Relaxed surfaces of YNb4S8 (P63/mmc)

Miller indices refer to the conventional cell with roughly a = 6.7 Å, c = 13.6 Å. A slab's termination, or an adsorbate's site, needn't be the most stable one. Unless it was free, the lattice is the bulk crystal's, which may come from another functional.

A (0001) slab with OH added as an adsorbate (HNb16OS32Y4), relaxed in r2SCAN with the first 43 atoms held:
54
Lattice="6.7272 0 0 0 11.6518 0 0 0 29.0254" pbc="T T F"
Y 0 11.631 6.741
S 3.364 9.711 8.218
S 1.724 1.002 8.262
S 5.003 1.002 8.262
S 0 3.891 8.259
S 3.364 3.904 8.292
S 1.683 6.8 8.288
S 5.044 6.8 8.288
S 0 9.636 8.26
Nb 1.658 2.959 9.836
Nb 5.069 2.959 9.836
Nb 0 5.806 9.819
Nb 3.364 5.843 9.811
Nb 1.754 8.746 9.822
Nb 4.973 8.746 9.822
Nb 0 11.643 9.834
Nb 3.364 11.582 9.834
S 1.704 0.982 11.378
S 5.023 0.982 11.378
S 0 3.893 11.398
S 3.364 3.886 11.399
S 1.668 6.813 11.389
S 5.059 6.813 11.389
S 0 9.669 11.367
S 3.364 9.712 11.417
Y 0 11.629 13.242
Y 3.364 5.849 13.283
S 0 1.94 15.126
S 3.364 1.933 15.128
S 1.659 4.844 15.147
S 5.068 4.844 15.147
S 0 7.765 15.108
S 1.695 10.665 15.136
S 5.032 10.665 15.136
S 3.364 7.809 15.158
Nb 3.364 0.02 16.707
Nb 1.706 2.867 16.689
Nb 5.021 2.867 16.689
Nb 3.364 5.835 16.691
Nb 0 5.896 16.691
Nb 1.61 8.732 16.704
Nb 5.117 8.732 16.704
Nb 0 11.635 16.715
S 0 1.929 18.235
S 1.628 4.882 18.239
S 5.099 4.882 18.239
S 3.364 7.792 18.212
S 1.686 10.671 18.234
S 5.041 10.671 18.234
S 3.364 1.872 18.291
S 0 7.783 18.276
Y 3.363 3.918 19.912
O 3.358 3.964 21.904
H 3.354 3.999 22.857
